Relaxed structures from a DFT study of EtI adsorbed on TiN(111), with a full layer of O in the places of the next N

They can include metastable forms and reference structures, such as a clean host or a free molecule. Learned potentials proposed many of the starting structures, and made any amorphous part.

A slab (C2H5IN36O24Ti48), relaxed in r2SCAN+rVV10 with the first 48 atoms held:
116
Lattice="10.3475 0 0 -5.1737 8.9612 0 0 0 30" pbc="T T F"
O 1.725 0 5
O 6.898 0 5
O -0.862 1.494 5
O 4.311 1.494 5
O 1.725 2.987 5
O 6.898 2.987 5
O -0.862 4.481 5
O 4.311 4.481 5
O -3.449 5.974 5
O 1.725 5.974 5
O -0.862 7.468 5
O 4.311 7.468 5
Ti 3.449 0 5.95
Ti 8.623 0 5.95
Ti 0.862 1.494 5.95
Ti 6.036 1.494 5.95
Ti -1.725 2.987 5.95
Ti 3.449 2.987 5.95
Ti 0.862 4.481 5.95
Ti 6.036 4.481 5.95
Ti -1.725 5.974 5.95
Ti 3.449 5.974 5.95
Ti -4.311 7.468 5.95
Ti 0.862 7.468 5.95
N 0 0 7.17
N 5.174 0 7.17
N 2.587 1.494 7.17
N 7.761 1.494 7.17
N 0 2.987 7.17
N 5.174 2.987 7.17
N -2.587 4.481 7.17
N 2.587 4.481 7.17
N 0 5.974 7.17
N 5.174 5.974 7.17
N -2.587 7.468 7.17
N 2.587 7.468 7.17
Ti 1.725 0 8.389
Ti 6.898 0 8.389
Ti -0.862 1.494 8.389
Ti 4.311 1.494 8.389
Ti 1.725 2.987 8.389
Ti 6.898 2.987 8.389
Ti -0.862 4.481 8.389
Ti 4.311 4.481 8.389
Ti -3.449 5.974 8.389
Ti 1.725 5.974 8.389
Ti -0.862 7.468 8.389
Ti 4.311 7.468 8.389
N 3.45 0.001 9.61
N 8.624 0.002 9.61
N 0.863 1.495 9.611
N 6.037 1.494 9.609
N -1.723 2.988 9.607
N 3.45 2.989 9.607
N 0.863 4.482 9.609
N 6.037 4.482 9.609
N -1.724 5.976 9.61
N 3.45 5.976 9.61
N -4.311 7.47 9.609
N 0.863 7.469 9.608
Ti 0.002 0 10.821
Ti 5.176 0.001 10.821
Ti 2.59 1.498 10.819
Ti 7.762 1.498 10.82
Ti -0.001 2.991 10.82
Ti 5.173 2.989 10.818
Ti -2.584 4.48 10.816
Ti 2.59 4.481 10.819
Ti 0.003 5.978 10.82
Ti 5.177 5.978 10.819
Ti -2.588 7.47 10.821
Ti 2.585 7.471 10.818
N 6.9 0.001 12.059
N -0.862 1.497 12.058
N 4.312 1.496 12.059
N 1.726 2.99 12.058
N 6.901 2.988 12.056
N -0.861 4.482 12.058
N 4.311 4.481 12.054
N -3.449 5.981 12.058
N 1.725 5.977 12.058
N -0.859 7.471 12.058
N 4.317 7.471 12.062
N -3.449 8.96 12.063
Ti 3.456 0.013 13.302
Ti 8.625 0.013 13.302
Ti 0.871 1.51 13.297
Ti 6.041 1.506 13.296
Ti -1.718 3 13.307
Ti 3.458 2.999 13.306
Ti 0.871 4.493 13.3
Ti 6.043 4.487 13.281
Ti -1.715 5.982 13.292
Ti 3.455 5.987 13.292
Ti -4.306 7.48 13.339
Ti 0.868 7.48 13.311
O -0.002 0.008 14.222
O 5.175 0 14.229
O 2.588 1.497 14.229
O 7.762 1.498 14.23
O 0 2.99 14.229
O 5.175 2.991 14.231
O -2.588 4.482 14.23
O 2.589 4.481 14.23
O 0.002 5.976 14.228
O 5.174 5.967 14.222
O -2.584 7.466 14.226
O 2.587 7.468 14.227
H 6.548 5.03 16.439
H 4.031 4.738 16.478
H 4.839 3.374 17.258
C 4.646 4.45 17.33
C 5.962 5.184 17.342
I 5.684 7.334 17.432
H 4.077 4.636 18.241
H 6.57 4.957 18.213

A slab (C2H5IN36O24Ti48), relaxed in r2SCAN+rVV10 with the first 48 atoms held:
116
Lattice="10.3475 0 0 -5.1737 8.9612 0 0 0 30" pbc="T T F"
O 1.725 0 5
O 6.898 0 5
O -0.862 1.494 5
O 4.311 1.494 5
O 1.725 2.987 5
O 6.898 2.987 5
O -0.862 4.481 5
O 4.311 4.481 5
O -3.449 5.974 5
O 1.725 5.974 5
O -0.862 7.468 5
O 4.311 7.468 5
Ti 3.449 0 5.95
Ti 8.623 0 5.95
Ti 0.862 1.494 5.95
Ti 6.036 1.494 5.95
Ti -1.725 2.987 5.95
Ti 3.449 2.987 5.95
Ti 0.862 4.481 5.95
Ti 6.036 4.481 5.95
Ti -1.725 5.974 5.95
Ti 3.449 5.974 5.95
Ti -4.311 7.468 5.95
Ti 0.862 7.468 5.95
N 0 0 7.17
N 5.174 0 7.17
N 2.587 1.494 7.17
N 7.761 1.494 7.17
N 0 2.987 7.17
N 5.174 2.987 7.17
N -2.587 4.481 7.17
N 2.587 4.481 7.17
N 0 5.974 7.17
N 5.174 5.974 7.17
N -2.587 7.468 7.17
N 2.587 7.468 7.17
Ti 1.725 0 8.389
Ti 6.898 0 8.389
Ti -0.862 1.494 8.389
Ti 4.311 1.494 8.389
Ti 1.725 2.987 8.389
Ti 6.898 2.987 8.389
Ti -0.862 4.481 8.389
Ti 4.311 4.481 8.389
Ti -3.449 5.974 8.389
Ti 1.725 5.974 8.389
Ti -0.862 7.468 8.389
Ti 4.311 7.468 8.389
N 3.449 0.002 9.609
N 8.624 0.002 9.61
N 0.863 1.495 9.61
N 6.037 1.496 9.608
N -1.723 2.988 9.609
N 3.45 2.989 9.609
N 0.864 4.482 9.61
N 6.037 4.482 9.61
N -1.724 5.975 9.609
N 3.451 5.976 9.61
N -4.311 7.469 9.61
N 0.863 7.469 9.608
Ti 0.003 0.003 10.821
Ti 5.177 0.003 10.817
Ti 2.588 1.498 10.819
Ti 7.76 1.497 10.818
Ti 0.001 2.99 10.821
Ti 5.175 2.989 10.82
Ti -2.584 4.482 10.819
Ti 2.589 4.484 10.82
Ti 0.001 5.978 10.82
Ti 5.175 5.977 10.821
Ti -2.586 7.469 10.819
Ti 2.587 7.469 10.817
N 1.722 0.002 12.061
N 6.9 0.003 12.057
N -0.86 1.497 12.059
N 4.315 1.498 12.055
N 1.725 2.988 12.06
N 6.9 2.99 12.059
N -0.861 4.482 12.059
N 4.313 4.484 12.059
N -3.449 5.978 12.06
N 1.727 5.976 12.059
N -0.859 7.469 12.054
N 4.314 7.469 12.06
Ti 3.457 0.013 13.282
Ti 8.627 0.012 13.299
Ti 0.873 1.507 13.316
Ti 6.04 1.505 13.302
Ti -1.719 2.998 13.304
Ti 3.456 3.002 13.299
Ti 0.869 4.493 13.301
Ti 6.043 4.492 13.3
Ti -1.716 5.982 13.298
Ti 3.454 5.987 13.304
Ti -4.3 7.479 13.32
Ti 0.868 7.479 13.298
O 5.174 -0.001 14.229
O 10.342 0.002 14.222
O 2.593 1.496 14.225
O 7.759 1.494 14.229
O 0 2.987 14.229
O 5.174 2.987 14.231
O -2.585 4.482 14.229
O 2.589 4.482 14.229
O 0 5.979 14.231
O 5.174 5.977 14.229
O -2.579 7.467 14.224
O 2.586 7.47 14.228
H -1.236 8.009 16.414
H 4.132 1.575 16.462
H 5.549 0.811 17.19
C 4.47 0.966 17.299
C -1.391 8.586 17.323
I -3.548 8.782 17.46
H 4.295 1.522 18.22
H -1.122 7.983 18.186

A slab (C2H5IN36O24Ti48), relaxed in r2SCAN+rVV10 with the first 48 atoms held:
116
Lattice="10.3475 0 0 -5.1737 8.9612 0 0 0 30" pbc="T T F"
O 1.725 0 5
O 6.898 0 5
O -0.862 1.494 5
O 4.311 1.494 5
O 1.725 2.987 5
O 6.898 2.987 5
O -0.862 4.481 5
O 4.311 4.481 5
O -3.449 5.974 5
O 1.725 5.974 5
O -0.862 7.468 5
O 4.311 7.468 5
Ti 3.449 0 5.95
Ti 8.623 0 5.95
Ti 0.862 1.494 5.95
Ti 6.036 1.494 5.95
Ti -1.725 2.987 5.95
Ti 3.449 2.987 5.95
Ti 0.862 4.481 5.95
Ti 6.036 4.481 5.95
Ti -1.725 5.974 5.95
Ti 3.449 5.974 5.95
Ti -4.311 7.468 5.95
Ti 0.862 7.468 5.95
N 0 0 7.17
N 5.174 0 7.17
N 2.587 1.494 7.17
N 7.761 1.494 7.17
N 0 2.987 7.17
N 5.174 2.987 7.17
N -2.587 4.481 7.17
N 2.587 4.481 7.17
N 0 5.974 7.17
N 5.174 5.974 7.17
N -2.587 7.468 7.17
N 2.587 7.468 7.17
Ti 1.725 0 8.389
Ti 6.898 0 8.389
Ti -0.862 1.494 8.389
Ti 4.311 1.494 8.389
Ti 1.725 2.987 8.389
Ti 6.898 2.987 8.389
Ti -0.862 4.481 8.389
Ti 4.311 4.481 8.389
Ti -3.449 5.974 8.389
Ti 1.725 5.974 8.389
Ti -0.862 7.468 8.389
Ti 4.311 7.468 8.389
N 3.45 0.002 9.61
N 8.624 0.001 9.609
N 0.864 1.495 9.61
N 6.037 1.494 9.609
N -1.724 2.988 9.608
N 3.45 2.989 9.609
N 0.863 4.482 9.61
N 6.036 4.482 9.609
N -1.724 5.976 9.609
N 3.45 5.976 9.61
N -4.311 7.47 9.609
N 0.863 7.468 9.609
Ti 0.002 0.003 10.82
Ti 5.177 0.001 10.818
Ti 2.589 1.497 10.82
Ti 7.763 1.496 10.82
Ti -0.001 2.989 10.819
Ti 5.174 2.989 10.818
Ti -2.584 4.481 10.819
Ti 2.59 4.482 10.821
Ti 0 5.978 10.819
Ti 5.175 5.978 10.819
Ti -2.586 7.47 10.82
Ti 2.586 7.471 10.82
N 1.725 0.002 12.059
N 6.9 0.001 12.058
N -0.861 1.496 12.059
N 4.31 1.498 12.058
N 1.727 2.989 12.061
N 6.901 2.99 12.054
N -0.861 4.484 12.059
N 4.31 4.482 12.061
N -3.447 5.978 12.057
N 1.726 5.977 12.059
N -0.861 7.469 12.059
N 4.313 7.469 12.06
Ti 3.456 0.011 13.297
Ti 8.628 0.014 13.3
Ti 0.868 1.506 13.304
Ti 6.047 1.501 13.288
Ti -1.718 2.998 13.299
Ti 3.459 3 13.322
Ti 0.864 4.492 13.3
Ti 6.042 4.493 13.29
Ti -1.72 5.984 13.303
Ti 3.457 5.988 13.31
Ti -4.304 7.482 13.31
Ti 0.868 7.479 13.304
O 0.001 0.001 14.23
O 5.174 0 14.226
O 2.59 1.495 14.23
O 7.76 1.497 14.233
O -0.001 2.989 14.23
O 5.179 2.984 14.222
O 2.584 4.484 14.223
O 7.759 4.479 14.232
O 0 5.976 14.23
O 5.176 5.978 14.222
O -2.587 7.469 14.229
O 2.586 7.469 14.231
H 6.713 3.406 16.398
H 5.367 1.257 16.495
H 6.971 1.042 17.206
C 6.013 1.56 17.319
C 6.255 3.048 17.316
I 4.397 4.162 17.459
H 6.837 3.387 18.169
H 5.553 1.231 18.25

A slab (C2H5IN36O24Ti48), relaxed in r2SCAN+rVV10 with the first 48 atoms held:
116
Lattice="10.3475 0 0 -5.1737 8.9612 0 0 0 30" pbc="T T F"
O 1.725 0 5
O 6.898 0 5
O -0.862 1.494 5
O 4.311 1.494 5
O 1.725 2.987 5
O 6.898 2.987 5
O -0.862 4.481 5
O 4.311 4.481 5
O -3.449 5.974 5
O 1.725 5.974 5
O -0.862 7.468 5
O 4.311 7.468 5
Ti 3.449 0 5.95
Ti 8.623 0 5.95
Ti 0.862 1.494 5.95
Ti 6.036 1.494 5.95
Ti -1.725 2.987 5.95
Ti 3.449 2.987 5.95
Ti 0.862 4.481 5.95
Ti 6.036 4.481 5.95
Ti -1.725 5.974 5.95
Ti 3.449 5.974 5.95
Ti -4.311 7.468 5.95
Ti 0.862 7.468 5.95
N 0 0 7.17
N 5.174 0 7.17
N 2.587 1.494 7.17
N 7.761 1.494 7.17
N 0 2.987 7.17
N 5.174 2.987 7.17
N -2.587 4.481 7.17
N 2.587 4.481 7.17
N 0 5.974 7.17
N 5.174 5.974 7.17
N -2.587 7.468 7.17
N 2.587 7.468 7.17
Ti 1.725 0 8.389
Ti 6.898 0 8.389
Ti -0.862 1.494 8.389
Ti 4.311 1.494 8.389
Ti 1.725 2.987 8.389
Ti 6.898 2.987 8.389
Ti -0.862 4.481 8.389
Ti 4.311 4.481 8.389
Ti -3.449 5.974 8.389
Ti 1.725 5.974 8.389
Ti -0.862 7.468 8.389
Ti 4.311 7.468 8.389
N 3.45 0.001 9.61
N 8.624 0.003 9.609
N 0.863 1.495 9.609
N 6.037 1.495 9.609
N -1.723 2.989 9.61
N 3.45 2.988 9.609
N 0.864 4.482 9.61
N 6.037 4.482 9.609
N -1.723 5.976 9.609
N 3.45 5.976 9.608
N -4.311 7.469 9.609
N 0.864 7.469 9.61
Ti 0.002 0.003 10.821
Ti 5.176 0.004 10.819
Ti 2.587 1.495 10.821
Ti 7.761 1.497 10.819
Ti 0.002 2.989 10.819
Ti 5.175 2.989 10.819
Ti -2.585 4.485 10.82
Ti 2.591 4.483 10.819
Ti 0.001 5.977 10.818
Ti 5.173 5.977 10.818
Ti -2.585 7.469 10.82
Ti 2.591 7.471 10.819
N 1.727 0.004 12.059
N 6.9 0.002 12.059
N -0.861 1.497 12.06
N 4.313 1.495 12.059
N 1.726 2.99 12.059
N 6.901 2.988 12.057
N -0.861 4.484 12.06
N 4.311 4.484 12.057
N -3.444 5.977 12.057
N 1.727 5.977 12.057
N -0.861 7.469 12.061
N 4.311 7.47 12.058
Ti 3.455 0.011 13.303
Ti 8.631 0.013 13.302
Ti 0.87 1.502 13.307
Ti 6.042 1.508 13.302
Ti -1.718 2.999 13.305
Ti 3.457 2.998 13.299
Ti 0.872 4.49 13.303
Ti 6.039 4.492 13.287
Ti -1.717 5.986 13.318
Ti 3.46 5.987 13.304
Ti -4.307 7.48 13.287
Ti 0.871 7.483 13.305
O 0.001 0.002 14.229
O 5.177 0.002 14.227
O 2.587 1.495 14.229
O 7.76 1.498 14.231
O 0.002 2.989 14.226
O 5.174 2.988 14.227
O 2.589 4.483 14.229
O 7.756 4.483 14.226
O 0.01 5.977 14.217
O 5.175 5.974 14.231
O -2.588 7.465 14.232
O 2.588 7.469 14.229
H 6.734 6.075 16.314
H 6.626 3.546 16.528
H 5.146 4.314 17.111
C 6.22 4.202 17.296
C 6.866 5.564 17.263
I -1.329 5.446 17.501
H 6.541 6.21 18.074
H 6.352 3.72 18.264

A slab (C2H5IN36O24Ti48), relaxed in rev-vdW-DF2 with the first 48 atoms held:
116
Lattice="10.362 0 0 -5.181 8.9737 0 0 0 30.042" pbc="T T F"
O 1.727 0 5.007
O 6.908 0 5.007
O -0.863 1.496 5.007
O 4.317 1.496 5.007
O 1.727 2.991 5.007
O 6.908 2.991 5.007
O -0.863 4.487 5.007
O 4.317 4.487 5.007
O -3.454 5.982 5.007
O 1.727 5.982 5.007
O -0.863 7.479 5.007
O 4.317 7.479 5.007
Ti 3.454 0 5.958
Ti 8.635 0 5.958
Ti 0.863 1.496 5.958
Ti 6.045 1.496 5.958
Ti -1.727 2.991 5.958
Ti 3.454 2.991 5.958
Ti 0.863 4.487 5.958
Ti 6.045 4.487 5.958
Ti -1.727 5.982 5.958
Ti 3.454 5.982 5.958
Ti -4.317 7.479 5.958
Ti 0.863 7.479 5.958
N 0 0 7.18
N 5.181 0 7.18
N 2.591 1.496 7.18
N 7.772 1.496 7.18
N 0 2.991 7.18
N 5.181 2.991 7.18
N -2.591 4.487 7.18
N 2.591 4.487 7.18
N 0 5.982 7.18
N 5.181 5.982 7.18
N -2.591 7.479 7.18
N 2.591 7.479 7.18
Ti 1.727 0 8.401
Ti 6.908 0 8.401
Ti -0.863 1.496 8.401
Ti 4.317 1.496 8.401
Ti 1.727 2.991 8.401
Ti 6.908 2.991 8.401
Ti -0.863 4.487 8.401
Ti 4.317 4.487 8.401
Ti -3.454 5.982 8.401
Ti 1.727 5.982 8.401
Ti -0.863 7.479 8.401
Ti 4.317 7.479 8.401
N 3.454 0.001 9.623
N 8.636 0.002 9.623
N 0.864 1.497 9.623
N 6.045 1.497 9.621
N -1.726 2.993 9.622
N 3.455 2.993 9.621
N 0.865 4.489 9.622
N 6.045 4.489 9.621
N -1.726 5.984 9.622
N 3.455 5.984 9.622
N -4.317 7.48 9.622
N 0.864 7.48 9.622
Ti 0.002 0.002 10.836
Ti 5.182 0.003 10.835
Ti 2.592 1.499 10.835
Ti 7.772 1.499 10.835
Ti 0.001 2.995 10.835
Ti 5.182 2.993 10.833
Ti -2.588 4.489 10.833
Ti 2.592 4.489 10.835
Ti 0.001 5.985 10.835
Ti 5.183 5.986 10.834
Ti -2.59 7.481 10.836
Ti 2.591 7.481 10.834
N 1.727 0.001 12.076
N 6.91 0.002 12.073
N -0.863 1.498 12.073
N 4.319 1.497 12.073
N 1.728 2.994 12.073
N 6.91 2.992 12.07
N -0.863 4.489 12.073
N 4.316 4.488 12.068
N -3.453 5.988 12.072
N 1.727 5.985 12.072
N -0.861 7.481 12.073
N 4.321 7.481 12.075
Ti 3.46 0.011 13.321
Ti 8.638 0.011 13.322
Ti 0.871 1.509 13.319
Ti 6.049 1.508 13.318
Ti -1.721 3.003 13.318
Ti 3.462 3.002 13.315
Ti 0.871 4.497 13.318
Ti 6.05 4.495 13.3
Ti -1.72 5.99 13.316
Ti 3.46 5.994 13.313
Ti -4.312 7.488 13.337
Ti 0.868 7.489 13.321
O 5.179 5.976 14.249
O -0.002 0.007 14.251
O 5.182 0.002 14.256
O 2.591 1.498 14.256
O 7.771 1.498 14.257
O 0 2.993 14.256
O 5.182 2.994 14.257
O 2.593 4.489 14.256
O 7.769 4.489 14.258
O 0.001 5.984 14.256
O -2.587 7.477 14.253
O 2.591 7.479 14.254
H 6.49 4.962 16.532
H 3.951 4.724 16.56
H 4.737 3.342 17.357
C 4.562 4.429 17.423
C 5.896 5.141 17.435
I 5.666 7.31 17.497
H 3.988 4.63 18.337
H 6.498 4.911 18.32

A slab (C2H5IN36O24Ti48), relaxed in vdW-DF2 with the first 48 atoms held:
116
Lattice="10.6041 0 0 -5.3021 9.1834 0 0 0 30.744" pbc="T T F"
O 1.768 0 5.124
O 7.069 0 5.124
O -0.883 1.531 5.124
O 4.418 1.531 5.124
O 1.768 3.061 5.124
O 7.069 3.061 5.124
O -0.883 4.592 5.124
O 4.418 4.592 5.124
O -3.535 6.122 5.124
O 1.768 6.122 5.124
O -0.883 7.653 5.124
O 4.418 7.653 5.124
Ti 3.534 0 6.098
Ti 8.837 0 6.098
Ti 0.883 1.531 6.098
Ti 6.186 1.531 6.098
Ti -1.768 3.061 6.098
Ti 3.534 3.061 6.098
Ti 0.883 4.592 6.098
Ti 6.186 4.592 6.098
Ti -1.768 6.122 6.098
Ti 3.534 6.122 6.098
Ti -4.418 7.653 6.098
Ti 0.883 7.653 6.098
N 0 0 7.348
N 5.302 0 7.348
N 2.651 1.531 7.348
N 7.953 1.531 7.348
N 0 3.061 7.348
N 5.302 3.061 7.348
N -2.651 4.592 7.348
N 2.651 4.592 7.348
N 0 6.122 7.348
N 5.302 6.122 7.348
N -2.651 7.653 7.348
N 2.651 7.653 7.348
Ti 1.768 0 8.597
Ti 7.069 0 8.597
Ti -0.883 1.531 8.597
Ti 4.418 1.531 8.597
Ti 1.768 3.061 8.597
Ti 7.069 3.061 8.597
Ti -0.883 4.592 8.597
Ti 4.418 4.592 8.597
Ti -3.535 6.122 8.597
Ti 1.768 6.122 8.597
Ti -0.883 7.653 8.597
Ti 4.418 7.653 8.597
N -1.766 3.062 9.83
N 3.536 3.063 9.83
N -4.418 7.655 9.833
N 0.884 7.654 9.831
N 3.534 0.001 9.854
N 8.837 0.002 9.853
N 0.885 1.531 9.853
N 6.187 1.531 9.851
N 0.885 4.593 9.851
N 6.186 4.594 9.852
N -1.766 6.124 9.853
N 3.536 6.124 9.853
Ti 2.669 1.562 11.09
Ti 7.97 1.562 11.092
Ti -0.03 3.066 11.089
Ti 5.272 3.063 11.086
Ti -2.632 4.566 11.084
Ti 2.669 4.567 11.088
Ti 0.019 6.152 11.093
Ti 5.321 6.155 11.094
Ti -2.683 7.655 11.093
Ti 2.62 7.656 11.086
Ti -5.284 9.158 11.093
Ti 0.018 9.159 11.09
N -0.89 1.545 12.35
N 1.781 3.064 12.35
N 7.084 3.062 12.348
N 4.411 4.581 12.348
N 1.762 6.136 12.35
N 4.413 1.544 12.35
N -0.89 4.582 12.352
N -3.541 6.139 12.352
N -0.868 7.656 12.35
N 4.436 7.656 12.356
N -3.542 9.171 12.359
N 1.762 9.174 12.353
Ti 6.191 4.595 13.547
Ti 3.538 0.012 13.566
Ti 8.833 0.01 13.566
Ti 0.893 1.544 13.564
Ti 6.191 1.54 13.57
Ti 0.89 4.601 13.571
Ti -1.759 6.125 13.56
Ti 3.535 6.131 13.558
Ti -1.76 3.071 13.786
Ti 3.542 3.071 13.783
Ti -4.416 7.664 13.849
Ti 0.887 7.663 13.793
O 0.003 0.001 14.569
O 2.661 1.548 14.569
O 7.961 1.55 14.57
O -0.014 3.064 14.571
O 5.289 3.064 14.572
O 2.661 4.581 14.572
O 7.957 4.581 14.572
O 0.01 6.138 14.57
O 5.309 6.127 14.566
O -2.656 7.651 14.568
O 2.638 7.653 14.568
O 0.008 9.174 14.572
H 4.248 4.978 16.915
H 6.795 5.15 16.86
H 5 3.554 17.644
C 4.857 4.636 17.752
C 6.222 5.309 17.768
I 6.056 7.539 17.896
H 6.818 5.05 18.638
H 4.308 4.818 18.677
